Relaxed point defects in BrPS2Zn4 (Pmn21)

Each is one defect in a periodic cell, named by the atoms that it adds and removes. Nearby atoms may have rearranged, and its site needn't be the most stable one. Unless it was free, the lattice is the bulk crystal's, which may come from another functional.

One Br vacancy (Br7P8S16Zn32, charge +1), relaxed in r2SCAN:
63
Lattice="7.7869 6.8188 -6.433 7.7869 -6.8188 -6.433 -7.7869 6.8188 -6.433" pbc="T T T"
Zn 7.789 5.704 -16.589
S 5.837 4.494 -16.075
S 9.741 4.494 -16.076
Zn 7.79 1.482 -13.858
Zn 2.401 4.332 -13.866
Zn 2.205 11.323 -13.767
Zn 5.587 4.509 -13.742
Zn 9.999 4.508 -13.744
Zn 3.912 1.109 -13.374
Zn 11.667 1.108 -13.377
Zn 3.884 7.927 -13.424
S 1.937 2.316 -12.876
S 5.844 2.344 -12.877
S 9.736 2.344 -12.878
P 3.845 5.721 -12.857
Br 7.794 5.667 -12.868
S 1.956 9.167 -12.868
Br 0.003 12.497 -12.863
Zn 3.874 -1.438 -10.638
Zn 11.704 -1.435 -10.637
Zn 6.094 2.34 -10.552
Zn 9.486 2.337 -10.554
Zn 3.891 5.387 -10.599
Zn -1.691 2.332 -10.542
Zn 1.694 2.333 -10.542
Zn -1.713 9.162 -10.532
Zn 1.72 9.161 -10.534
Zn 7.789 5.71 -10.16
Zn 7.789 -1.111 -10.115
Zn 0.001 5.701 -9.83
S 5.833 -2.345 -9.682
S 9.747 -2.345 -9.681
P 0.002 1.102 -9.675
P 7.79 1.112 -9.652
S 5.84 4.489 -9.659
S 9.738 4.489 -9.661
P 0.005 7.942 -9.683
Br 3.899 1.145 -9.649
Br 11.678 1.143 -9.649
S -1.949 4.476 -9.641
S 1.953 4.477 -9.639
Br -3.887 7.96 -9.647
Br 3.892 7.958 -9.648
Zn 7.791 1.697 -7.476
Zn 7.79 -5.402 -7.428
Zn 5.391 -2.492 -7.432
Zn 0.002 1.436 -7.428
Zn -2.21 4.452 -7.302
Zn 2.218 4.454 -7.301
Zn 5.59 4.499 -7.332
Zn 3.91 1.111 -6.995
S -1.948 2.3 -6.454
S 1.954 2.301 -6.457
S 5.856 -4.507 -6.442
P 3.95 -1.096 -6.425
S 5.839 2.345 -6.434
P -3.886 5.715 -6.449
Br 0.004 5.674 -6.402
P 3.895 5.716 -6.449
Zn 3.899 -1.429 -4.168
Zn -1.693 2.315 -4.135
Zn 1.701 2.315 -4.139
P 0.005 1.106 -3.241

One Br vacancy (Br7P8S16Zn32, charge -1), relaxed in r2SCAN:
63
Lattice="7.7869 6.8188 -6.433 7.7869 -6.8188 -6.433 -7.7869 6.8188 -6.433" pbc="T T T"
Zn 7.792 5.669 -16.533
S 5.802 4.476 -16.086
S 9.781 4.477 -16.085
Zn 7.79 1.504 -13.884
Zn 5.256 4.439 -13.801
Zn 10.323 4.442 -13.799
Zn 2.2 11.315 -13.806
Zn 1.301 4.768 -13.524
Zn 3.841 1.128 -13.357
Zn 11.74 1.128 -13.356
Zn 3.878 7.847 -13.33
S 5.818 2.347 -12.905
S 9.761 2.348 -12.906
S 1.926 2.361 -12.865
P 3.511 5.639 -12.931
Br 7.791 5.645 -12.885
S 1.94 9.163 -12.901
Br 0.001 12.445 -12.852
Zn 3.841 5.366 -10.69
Zn 3.961 -1.468 -10.635
Zn 11.62 -1.468 -10.631
Zn -1.666 2.281 -10.574
Zn 1.669 2.28 -10.573
Zn 6.082 2.352 -10.573
Zn 9.498 2.352 -10.575
Zn -1.72 9.154 -10.561
Zn 1.73 9.155 -10.561
Zn 7.79 5.731 -10.252
Zn 7.79 -1.137 -10.151
Zn 0.004 5.677 -9.98
P 7.791 1.116 -9.708
Br 3.904 1.151 -9.651
Br 11.675 1.152 -9.651
S 5.819 4.515 -9.715
S 9.76 4.514 -9.715
P 0.005 7.931 -9.711
Br 3.895 7.953 -9.659
S 5.865 -2.319 -9.631
S 9.714 -2.32 -9.631
P 0.001 1.068 -9.62
S -1.928 4.441 -9.638
S 1.934 4.44 -9.637
Zn 7.789 1.543 -7.481
Zn 7.792 -5.371 -7.372
Zn 0.002 1.358 -7.36
Zn 5.591 4.496 -7.373
Zn -2.217 4.432 -7.313
Zn 2.226 4.434 -7.313
Zn 6.493 -2.053 -7.088
Zn 3.912 1.029 -6.898
P 4.283 -1.179 -6.498
S 5.852 2.343 -6.468
P -3.899 5.709 -6.455
Br 0.005 5.666 -6.486
P 3.905 5.711 -6.451
S 5.869 -4.458 -6.435
S -1.963 2.272 -6.425
S 1.967 2.274 -6.425
Zn 3.951 -1.454 -4.258
Zn -1.654 2.385 -4.088
Zn 1.659 2.385 -4.09
P 0.003 1.102 -3.201
Br 3.898 1.137 -3.227

One S vacancy (Br8P8S15Zn32, charge +2), relaxed in r2SCAN:
63
Lattice="7.7869 6.8188 -6.433 7.7869 -6.8188 -6.433 -7.7869 6.8188 -6.433" pbc="T T T"
Zn 7.822 5.671 -16.572
S 5.845 4.498 -16.112
S 9.748 4.47 -16.091
Br 3.901 7.953 -16.049
Zn 2.15 5.063 -13.991
Zn 7.868 1.473 -13.871
Zn 5.59 4.494 -13.822
Zn 9.998 4.493 -13.765
Zn 2.192 11.264 -13.827
Zn 4.498 0.826 -13.601
Zn 11.606 1.113 -13.366
Zn 3.898 7.932 -13.35
S 5.93 2.375 -12.873
S 9.735 2.359 -12.858
Br 0.002 5.624 -12.856
Br 7.785 5.658 -12.868
S 1.941 9.146 -12.883
Br 0 12.502 -12.856
P 3.932 5.698 -12.842
Zn 11.724 -1.392 -10.651
Zn 3.898 -1.471 -10.602
Zn 3.901 5.402 -10.584
Zn 1.703 9.146 -10.558
Zn -1.669 9.176 -10.565
Zn -1.709 2.346 -10.51
Zn 9.485 2.321 -10.538
Zn 6.133 2.371 -10.527
Zn 7.728 -1.09 -10.241
Zn 7.806 5.681 -10.209
Zn -0.026 5.705 -10.126
Zn 1.757 2.322 -9.862
S 5.844 -2.353 -9.673
S 9.721 -2.273 -9.731
P -0.05 1.065 -9.653
P 7.789 1.099 -9.656
S 5.845 4.506 -9.667
S 9.738 4.479 -9.685
P 0.003 7.926 -9.676
Br 3.932 1.138 -9.642
S -1.953 4.481 -9.639
S 1.959 4.541 -9.609
Br -3.877 7.973 -9.623
Br 3.899 7.952 -9.637
Zn 5.571 -2.325 -7.373
Zn -0.02 1.37 -7.372
Zn 7.772 1.473 -7.417
Zn -2.237 4.43 -7.316
Zn 5.566 4.462 -7.348
Zn 2.175 4.502 -7.247
Zn 3.9 1.114 -6.875
P 3.907 5.723 -6.462
S 5.761 -4.461 -6.401
P 3.903 -1.105 -6.445
S -1.938 2.305 -6.437
S 1.926 2.323 -6.404
S 5.84 2.339 -6.444
P -3.947 5.671 -6.422
Br -0.036 5.681 -6.446
Zn 3.899 -1.488 -4.211
Zn -1.697 2.319 -4.121
Zn 1.701 2.36 -4.06
P 0.016 1.08 -3.249
Zn -0.562 1.12 -1.104

One S vacancy (Br8P8S15Zn32, charge -2), relaxed in r2SCAN:
63
Lattice="7.7869 6.8188 -6.433 7.7869 -6.8188 -6.433 -7.7869 6.8188 -6.433" pbc="T T T"
Zn 7.765 5.748 -16.639
S 5.835 4.498 -16.095
S 9.727 4.497 -16.075
Br 3.971 7.964 -16.094
Zn 7.762 1.436 -13.799
Zn 5.481 4.39 -13.765
Zn 9.9 4.487 -13.74
Zn 2.207 11.309 -13.677
Zn 1.865 4.078 -13.63
Zn 11.697 1.117 -13.391
Zn 3.858 7.746 -13.36
P 3.66 5.492 -12.951
S 9.729 2.321 -12.851
Br 7.693 5.696 -12.885
S 1.99 9.113 -12.853
Br 0.001 12.394 -12.862
S 5.841 2.286 -12.821
Zn 3.589 1.276 -12.582
Zn 1.893 2.196 -11.151
Zn 11.675 -1.473 -10.692
Zn 3.854 5.26 -10.691
Zn 3.92 -1.475 -10.618
Zn -1.623 2.384 -10.609
Zn 6.171 2.345 -10.519
Zn 9.54 2.356 -10.511
Zn -1.715 9.134 -10.516
Zn 1.704 9.157 -10.523
Zn 7.849 -1.117 -10.132
Zn 0.024 5.713 -10.123
Zn 7.805 5.78 -10.022
P 0.158 1.178 -9.865
S 1.913 4.377 -9.762
S 5.876 -2.353 -9.656
S 9.779 -2.336 -9.721
S 5.846 4.507 -9.668
Br 3.915 7.951 -9.688
P 7.863 1.113 -9.628
S -1.948 4.495 -9.623
S 9.743 4.504 -9.603
P 0.012 7.937 -9.618
Br 4.115 1.003 -9.437
Zn 0.047 1.477 -7.595
Zn 8.066 -4.526 -7.484
Zn 2.228 4.439 -7.453
Zn 7.789 1.444 -7.367
Zn 5.509 -2.328 -7.321
Zn -2.239 4.459 -7.29
Zn 5.611 4.5 -7.328
Zn 3.924 1.075 -6.895
S 5.82 -4.468 -6.482
S -1.954 2.23 -6.505
S 1.948 2.319 -6.508
P 3.874 5.708 -6.508
P 3.814 -1.137 -6.392
S 5.839 2.354 -6.417
Br 0.008 5.637 -6.435
P -3.887 5.771 -6.425
Br 7.609 -0.936 -6.34
Zn -1.622 2.313 -4.163
Zn 1.7 2.341 -4.183
Zn 3.901 -1.392 -4.133
Br 3.901 1.154 -3.244
P 0.051 1.18 -3.123

One P vacancy (Br8P7S16Zn32, charge +3), relaxed in r2SCAN:
63
Lattice="7.7869 6.8188 -6.433 7.7869 -6.8188 -6.433 -7.7869 6.8188 -6.433" pbc="T T T"
Zn 7.786 4.99 -16.858
S 5.767 4.485 -16.069
S 9.806 4.487 -16.072
Br 4.015 7.975 -16.076
Zn 7.788 1.429 -13.85
Zn 2.182 4.517 -13.788
Zn 2.249 11.248 -13.788
Zn 5.554 4.451 -13.727
Zn 10.022 4.451 -13.728
Zn 3.96 1.081 -13.41
Zn 11.616 1.081 -13.409
Zn 3.856 7.895 -13.323
S 1.963 2.303 -12.953
S 5.857 2.32 -12.871
S 9.719 2.321 -12.871
P 3.881 5.688 -12.854
Br 7.789 5.673 -12.905
S 1.942 9.139 -12.874
Br 0.002 12.531 -12.778
Zn -2.265 2.706 -10.784
Zn 2.268 2.708 -10.786
Zn 3.935 -1.456 -10.676
Zn 11.641 -1.455 -10.676
Zn 6.129 2.354 -10.555
Zn 9.446 2.353 -10.557
Zn 3.923 5.456 -10.588
Zn -1.74 9.113 -10.555
Zn 1.744 9.112 -10.553
Zn 0.003 5.778 -10.264
Zn 7.789 -1.093 -10.182
Zn 7.788 5.694 -10.06
S 5.844 -2.296 -9.657
S 9.734 -2.297 -9.656
S 5.838 4.491 -9.655
S 9.738 4.49 -9.658
P 0.001 7.962 -9.668
P 7.788 1.107 -9.65
Br 3.776 1.158 -9.644
S -1.916 4.558 -9.618
S 1.92 4.558 -9.618
Br -3.895 7.954 -9.634
Br 3.899 7.951 -9.633
Zn 7.787 -5.38 -7.442
Zn 5.607 -2.302 -7.355
Zn 7.789 1.435 -7.406
Zn 5.542 4.431 -7.352
Zn -2.153 4.503 -7.276
Zn 2.156 4.503 -7.277
Zn 3.931 1.077 -6.888
S 5.826 -4.515 -6.518
P -3.896 5.7 -6.468
P 3.897 5.701 -6.468
Br 7.787 -1.169 -6.435
P 3.909 -1.131 -6.421
Zn 0.001 1.304 -6.37
S -1.996 2.328 -6.417
S 1.997 2.328 -6.416
S 5.849 2.319 -6.442
Br 0.002 5.665 -6.427
Zn 3.867 -1.362 -4.155
Zn -1.759 2.378 -4.049
Zn 1.762 2.378 -4.049
P 0.002 1.129 -3.28

One P vacancy (Br8P7S16Zn32, charge -3), relaxed in r2SCAN:
63
Lattice="7.7869 6.8188 -6.433 7.7869 -6.8188 -6.433 -7.7869 6.8188 -6.433" pbc="T T T"
S 9.699 4.593 -16.07
Zn 6.983 6.518 -16.086
S 5.696 4.441 -15.979
Zn 7.785 1.459 -13.798
Zn 10.015 4.466 -13.799
Zn 2.198 11.3 -13.753
Zn 2.207 4.419 -13.723
Zn 5.538 4.411 -13.667
Zn 11.748 1.105 -13.381
Zn 3.942 7.941 -13.366
Zn 3.808 1.088 -13.337
S 9.778 2.293 -12.868
S 1.916 2.313 -12.83
S 5.799 2.255 -12.809
Br -0.003 5.705 -12.842
P 3.869 5.712 -12.839
S 1.961 9.147 -12.832
Br 7.784 5.361 -12.719
Zn -1.053 1.763 -10.866
Zn 3.841 -1.483 -10.624
Zn 3.918 5.446 -10.584
Zn 11.619 -1.403 -10.534
Zn 6 2.321 -10.471
Zn 9.491 2.323 -10.537
Zn -1.714 9.195 -10.506
Zn 1.668 9.301 -10.491
Zn 7.762 -1.075 -10.163
Zn 1.136 2.54 -10.185
Zn 7.83 5.667 -10.184
Zn -0.045 5.75 -10.039
S 5.851 -2.342 -9.736
S -1.867 4.378 -9.684
S 9.799 4.468 -9.657
Br 3.925 8.012 -9.665
S 9.672 -2.336 -9.63
Br 3.859 1.146 -9.62
P 7.759 1.141 -9.638
Br 11.554 1.107 -9.573
S 5.836 4.5 -9.603
S 2.004 4.684 -9.559
Br -3.881 7.914 -9.632
P 0.002 7.992 -9.631
Zn 0.323 1.269 -8.11
Zn 7.843 -5.362 -7.52
Zn 5.569 -2.33 -7.41
Zn 7.826 1.434 -7.375
Zn -2.238 4.404 -7.404
Zn 2.29 4.493 -7.268
Zn 5.662 4.52 -7.255
Zn 3.924 1.124 -6.936
S 5.87 -4.465 -6.611
S -1.873 2.279 -6.58
Br 7.847 5.672 -6.536
P 3.913 -1.109 -6.44
S 5.885 2.336 -6.411
S 2.027 2.353 -6.449
P -3.861 5.679 -6.449
Br 0.027 5.708 -6.398
P 3.954 5.731 -6.359
Zn -1.627 2.336 -4.288
Zn 4.023 -1.554 -4.2
Zn 1.734 2.329 -4.17
P 0.026 1.089 -3.328

One P vacancy (Br8P7S16Zn32, charge +2, atomic moments summing to 0.5 μB), relaxed in r2SCAN:
63
Lattice="7.7869 6.8188 -6.433 7.7869 -6.8188 -6.433 -7.7869 6.8188 -6.433" pbc="T T T"
Zn 7.787 4.586 -17.096
Br 4.009 7.986 -16.092
S 5.729 4.531 -16.024
S 9.845 4.532 -16.024
Zn 7.789 1.457 -13.822
Zn 2.176 4.514 -13.778
Zn 2.232 11.274 -13.777
Zn 5.519 4.459 -13.727
Zn 10.056 4.459 -13.727
Zn 3.956 1.072 -13.418
Zn 11.621 1.072 -13.418
Zn 3.858 7.902 -13.319
S 1.948 2.296 -12.981
S 5.845 2.328 -12.854
S 9.732 2.328 -12.854
Br 7.788 5.628 -12.908
S 1.947 9.153 -12.878
Br 0.001 5.67 -12.85
P 3.858 5.697 -12.828
Zn -2.255 2.691 -10.809
Zn 2.258 2.692 -10.81
Zn 3.916 -1.458 -10.662
Zn 11.659 -1.458 -10.662
Zn 9.443 2.367 -10.55
Zn 3.912 5.484 -10.567
Zn -1.624 9.218 -10.571
Zn 1.627 9.218 -10.572
Zn 6.132 2.367 -10.55
Zn 7.787 -1.086 -10.182
Zn 0.001 5.766 -10.222
Zn 7.789 5.676 -10.088
S 5.848 -2.284 -9.651
Br 3.779 1.167 -9.661
S 5.833 4.503 -9.653
S 9.744 4.502 -9.653
S 9.727 -2.283 -9.65
P 7.788 1.117 -9.639
S -1.916 4.537 -9.622
S 1.918 4.537 -9.621
P 0.002 7.94 -9.629
Br -3.885 7.957 -9.626
Br 3.889 7.957 -9.626
Zn 7.789 -5.467 -7.504
Zn 7.788 1.465 -7.392
Zn 5.613 -2.306 -7.346
Zn -2.147 4.476 -7.277
Zn 2.148 4.476 -7.277
Zn 5.556 4.454 -7.344
Zn 3.933 1.083 -6.886
S 5.843 -4.523 -6.548
P -3.878 5.693 -6.464
P 3.88 5.692 -6.464
Br 7.787 5.803 -6.482
P 3.932 -1.122 -6.396
S -1.992 2.317 -6.42
S 1.996 2.316 -6.421
S 5.843 2.334 -6.444
Br 0.001 5.669 -6.406
Zn 0.001 1.258 -6.084
Zn 3.877 -1.336 -4.135
Zn -1.812 2.398 -4.052
Zn 1.82 2.399 -4.053
P 0.004 1.136 -3.391

One P vacancy (Br8P7S16Zn32, charge -2, atomic moments summing to 0.5 μB), relaxed in r2SCAN:
63
Lattice="7.7869 6.8188 -6.433 7.7869 -6.8188 -6.433 -7.7869 6.8188 -6.433" pbc="T T T"
Br 4.005 7.977 -16.097
S 5.838 4.523 -16.033
S 9.73 4.528 -16.033
Zn 7.779 6.079 -15.692
Zn 7.788 1.444 -13.796
Zn 2.205 4.414 -13.763
Zn 5.549 4.414 -13.725
Zn 10.024 4.414 -13.726
Zn 2.153 11.301 -13.715
Zn 3.93 7.928 -13.424
Zn 3.858 1.056 -13.35
Zn 11.718 1.058 -13.347
S 1.93 2.284 -12.855
P 3.872 5.7 -12.88
S 1.95 9.129 -12.853
S 5.807 2.262 -12.834
S 9.768 2.262 -12.835
Br 0.001 5.667 -12.839
Br 7.788 5.352 -12.688
Zn 3.885 -1.472 -10.571
Zn 11.687 -1.468 -10.571
Zn 1.186 2.648 -10.588
Zn -1.153 2.662 -10.607
Zn 3.921 5.428 -10.618
Zn 6.042 2.295 -10.501
Zn 9.532 2.292 -10.501
Zn -1.702 9.231 -10.521
Zn 1.7 9.234 -10.522
Zn 7.786 -1.118 -10.123
Zn 7.79 5.653 -10.133
Zn 0.001 5.794 -10.092
S 5.862 -2.386 -9.675
S 9.712 -2.383 -9.673
Br 3.77 1.166 -9.667
Br 3.925 7.976 -9.659
P 7.785 1.103 -9.626
S 5.815 4.459 -9.618
S 9.763 4.457 -9.621
S -1.978 4.625 -9.616
S 1.985 4.633 -9.613
P 0 8.014 -9.631
Zn 0.007 1.484 -8.3
Zn 7.79 -5.397 -7.467
Zn 7.788 1.426 -7.366
Zn 5.584 -2.405 -7.332
Zn -2.236 4.423 -7.305
Zn 2.239 4.426 -7.302
Zn 5.638 4.482 -7.279
Zn 3.856 1.109 -6.986
S -1.859 2.254 -6.621
S 1.863 2.257 -6.616
S 5.863 -4.535 -6.424
P 3.916 -1.12 -6.448
S 5.839 2.308 -6.42
P -3.903 5.662 -6.395
Br 0.001 5.675 -6.405
P 3.907 5.664 -6.395
Br 7.79 5.699 -6.447
Zn -1.658 2.293 -4.285
Zn 1.662 2.294 -4.281
Zn 3.872 -1.397 -4.187
P 0.002 1.083 -3.291
Br 3.866 1.151 -3.221

One interstitial Br atom (Br9P8S16Zn32, charge +1), relaxed in r2SCAN:
65
Lattice="7.7869 6.8188 -6.433 7.7869 -6.8188 -6.433 -7.7869 6.8188 -6.433" pbc="T T T"
Zn 7.786 5.789 -16.617
S 5.778 4.732 -16.063
S 9.797 4.736 -16.063
Zn 2.284 4.321 -13.861
Zn 7.788 1.456 -13.755
Zn 2.182 11.34 -13.812
Zn 5.573 4.529 -13.743
Zn 10.001 4.53 -13.743
Zn 3.959 1.082 -13.474
Zn 11.615 1.081 -13.475
Zn 3.844 7.879 -13.395
S 1.99 2.212 -12.932
S 5.833 2.36 -12.899
S 9.743 2.36 -12.899
P 3.82 5.677 -12.886
Br 7.786 5.659 -12.877
S 1.952 9.192 -12.901
Br 0.007 6.813 -10.908
Zn 3.945 -1.334 -10.669
Zn 11.631 -1.335 -10.669
Zn -1.78 2.197 -10.631
Zn 1.78 2.195 -10.631
Zn 6.086 2.351 -10.578
Zn 9.489 2.352 -10.578
Zn 3.901 5.383 -10.65
Zn -1.844 9.508 -10.617
Zn 1.841 9.513 -10.615
Zn 7.786 5.71 -10.192
S 5.782 -2.396 -9.76
S 9.791 -2.395 -9.759
Zn 7.787 -1.174 -9.752
P 7.787 1.113 -9.724
P -0.001 1.164 -9.696
S 5.847 4.501 -9.695
S 9.726 4.502 -9.695
Br -3.795 7.966 -9.704
Br 3.793 7.968 -9.704
Br 3.964 1.107 -9.649
Br 11.61 1.106 -9.649
S 2.141 4.248 -9.59
S -2.138 4.252 -9.591
P -0.001 8.628 -9.606
Zn 0.001 4.925 -9.373
Zn 7.787 1.622 -7.507
Zn 7.787 -5.428 -7.422
Zn 5.502 -2.498 -7.428
Zn -0.001 1.37 -7.436
Zn 5.605 4.521 -7.38
Zn -2.397 4.266 -7.283
Zn 2.397 4.266 -7.281
Br 7.787 -1.51 -7.049
Zn 3.941 1.06 -6.964
Br -0.001 5.726 -6.897
S 5.797 -4.607 -6.499
P 3.967 -1.142 -6.453
S 5.834 2.372 -6.47
P -3.902 5.714 -6.482
P 3.903 5.713 -6.482
S -1.951 2.197 -6.441
S 1.95 2.196 -6.44
Br 7.787 5.649 -6.432
Zn 3.885 -1.436 -4.217
Zn -1.697 2.279 -4.134
Zn 1.697 2.279 -4.134
P 0 1.087 -3.234

One interstitial Br atom (Br9P8S16Zn32, charge -1), relaxed in r2SCAN:
65
Lattice="7.7869 6.8188 -6.433 7.7869 -6.8188 -6.433 -7.7869 6.8188 -6.433" pbc="T T T"
Zn 7.769 5.846 -16.32
S 5.859 4.516 -16.081
Br 3.909 7.962 -16.077
S 9.727 4.508 -16.021
Zn 7.796 1.443 -13.872
Zn 2.225 4.673 -13.811
Zn 2.467 11.164 -13.84
Zn 9.952 4.428 -13.702
Zn 5.663 4.467 -13.731
Zn 11.75 1.138 -13.383
Zn 3.823 1.161 -13.34
Zn 4.048 7.964 -13.329
S 5.853 2.3 -12.908
S 9.741 2.269 -12.886
Br 0.013 5.704 -12.851
P 3.983 5.769 -12.947
S 2.048 2.603 -12.835
Br 7.809 5.641 -12.79
S 2.097 9.054 -12.83
Br 0.685 -0.192 -12.126
Zn 3.75 5.371 -10.747
Zn 3.865 -1.43 -10.592
Zn 11.702 -1.416 -10.6
Zn 6.072 2.341 -10.589
Zn 9.5 2.348 -10.571
Zn -1.722 9.19 -10.563
Zn -1.671 2.371 -10.476
Zn 1.632 2.353 -10.509
Zn 1.711 9.211 -10.539
Zn 0.017 5.763 -10.191
Zn 7.777 -1.047 -10.095
Zn 7.763 5.612 -9.852
S 5.606 4.458 -9.799
S 9.928 4.474 -9.758
S 9.721 -2.282 -9.672
Br 3.85 1.131 -9.652
P -0.002 7.978 -9.694
S 5.855 -2.293 -9.619
P 7.782 1.174 -9.645
S -1.894 4.546 -9.618
S 1.916 4.543 -9.618
Br -3.889 7.989 -9.593
Br 3.895 7.998 -9.59
P -0.031 1.259 -9.373
Zn 5.283 4.274 -7.454
Br 7.728 4.364 -7.496
Zn 7.771 1.718 -7.432
Zn 7.87 -5.249 -7.289
Zn 5.635 -2.29 -7.3
Zn -2.114 4.583 -7.287
Zn 2.204 4.555 -7.295
Zn -0.009 1.642 -7.186
Zn 3.736 1.044 -6.924
P 3.874 -1.143 -6.476
S 5.857 -4.42 -6.371
S 5.654 2.185 -6.408
P -3.84 5.748 -6.418
Br 0.05 5.721 -6.397
P 3.932 5.745 -6.416
S 1.962 2.418 -6.309
S -1.939 2.46 -6.279
Zn 4.018 -1.437 -4.249
Zn -1.678 2.339 -3.956
Zn 1.691 2.325 -3.982
P 0.006 1.075 -3.09

One interstitial S atom (Br8P8S17Zn32, charge -2), loosely relaxed in r2SCAN:
65
Lattice="7.7869 6.8188 -6.433 7.7869 -6.8188 -6.433 -7.7869 6.8188 -6.433" pbc="T T T"
Zn 7.841 5.742 -16.618
S 5.829 4.597 -16.166
S 9.686 4.402 -16.088
Zn 7.956 1.561 -14.026
Zn 2.184 4.501 -13.84
Zn 5.593 4.495 -13.836
Zn 10.017 4.53 -13.766
Zn 2.2 11.388 -13.685
Zn 11.668 1.121 -13.456
Zn 3.887 7.95 -13.409
S 1.632 2.421 -13.068
S 6.137 2.417 -13.055
Zn 3.894 1.33 -12.959
P 3.889 5.737 -12.963
S 9.786 2.357 -12.88
Br 7.821 5.759 -12.903
S 1.95 9.185 -12.932
Br -0.005 12.512 -12.848
S 3.886 2.587 -11.024
Zn 3.885 4.911 -10.841
Zn 11.674 -1.364 -10.703
Zn 3.885 -1.509 -10.593
Zn -1.658 2.328 -10.563
Zn 9.425 2.325 -10.567
Zn 1.655 2.45 -10.619
Zn 6.109 2.44 -10.598
Zn 1.716 9.116 -10.618
Zn -1.757 9.244 -10.546
Zn 7.721 -1.08 -10.187
Zn -0.11 5.768 -10.157
Zn 7.876 5.771 -10.156
P -0.039 7.972 -9.791
S 5.872 -2.415 -9.656
S 9.731 -2.223 -9.734
P 0.056 1.14 -9.68
P 7.717 1.135 -9.673
Br 11.672 1.188 -9.693
Br 3.883 8.036 -9.673
S -1.938 4.449 -9.574
S 9.702 4.446 -9.575
S 1.796 4.644 -9.645
S 5.973 4.643 -9.646
Br 3.869 0.366 -9.044
Zn 7.596 -5.248 -7.594
Zn 0.034 1.469 -7.422
Zn 7.739 1.468 -7.415
Zn 2.176 4.51 -7.381
Zn 5.604 4.512 -7.381
Zn 5.55 -2.292 -7.332
Zn -2.212 4.567 -7.252
Zn 3.885 1.039 -6.685
Br 7.741 -1.058 -6.471
S -1.963 2.364 -6.5
P 3.889 5.731 -6.519
S 5.766 -4.466 -6.444
S 1.958 2.373 -6.442
S 5.812 2.372 -6.442
Br -0.004 5.701 -6.419
P -3.899 5.83 -6.391
P 3.891 -1.195 -6.221
Zn -1.735 2.297 -4.185
Zn 1.743 2.423 -4.111
Zn 3.882 -1.611 -4.036
P 0.021 1.157 -3.355
Br 3.888 1.234 -3.216

One interstitial S atom (Br8P8S17Zn32, charge -1, atomic moments summing to 0.7 μB), loosely relaxed in r2SCAN:
65
Lattice="7.7869 6.8188 -6.433 7.7869 -6.8188 -6.433 -7.7869 6.8188 -6.433" pbc="T T T"
Zn 7.836 5.754 -16.642
S 5.829 4.608 -16.177
S 9.688 4.424 -16.094
Zn 7.913 1.514 -13.977
Zn 2.175 4.524 -13.869
Zn 5.598 4.523 -13.867
Zn 9.978 4.5 -13.763
Zn 2.201 11.358 -13.726
Zn 11.67 1.135 -13.48
Zn 3.886 7.903 -13.326
S 1.725 2.424 -13.055
S 6.05 2.421 -13.056
Zn 3.885 1.265 -12.894
S 9.767 2.345 -12.875
P 3.886 5.667 -12.898
Br 7.81 5.752 -12.913
S 1.951 9.168 -12.927
S 3.887 2.361 -10.807
Zn 11.676 -1.342 -10.714
Zn 1.558 2.522 -10.671
Zn 6.215 2.518 -10.671
Zn 3.884 4.881 -10.75
Zn 3.884 -1.553 -10.618
Zn -1.696 2.329 -10.551
Zn 9.467 2.332 -10.551
Zn 1.711 9.126 -10.608
Zn -1.738 9.259 -10.542
Zn 7.726 -1.067 -10.209
Zn -0.114 5.788 -10.181
Zn 7.886 5.789 -10.183
P -0.038 7.985 -9.761
S 5.869 -2.392 -9.661
S 9.734 -2.21 -9.745
P 0.042 1.149 -9.691
P 7.732 1.147 -9.691
Br 11.672 1.164 -9.651
S 1.793 4.642 -9.651
S 5.978 4.642 -9.656
Br 3.886 8.042 -9.69
S -1.956 4.475 -9.619
S 9.728 4.479 -9.621
Br 3.873 0.429 -9.031
Zn 7.651 -5.302 -7.542
Zn 0.019 1.47 -7.435
Zn 7.752 1.468 -7.434
Zn 2.17 4.515 -7.372
Zn 5.606 4.517 -7.377
Zn 5.577 -2.319 -7.33
Zn -2.22 4.539 -7.291
Zn 3.887 1.1 -6.607
Br 7.749 -1.069 -6.48
S -1.966 2.349 -6.494
P 3.888 5.742 -6.534
S 5.792 -4.477 -6.444
S 1.938 2.379 -6.439
S 5.833 2.381 -6.441
Br -0.017 5.704 -6.44
Br 7.789 5.705 -6.44
P -3.904 5.785 -6.405
P 3.885 -1.178 -6.312
Zn -1.726 2.308 -4.175
Zn 3.887 -1.475 -4.074
Zn 1.716 2.441 -4.108
P 0.02 1.166 -3.325
Br 3.883 1.204 -3.274
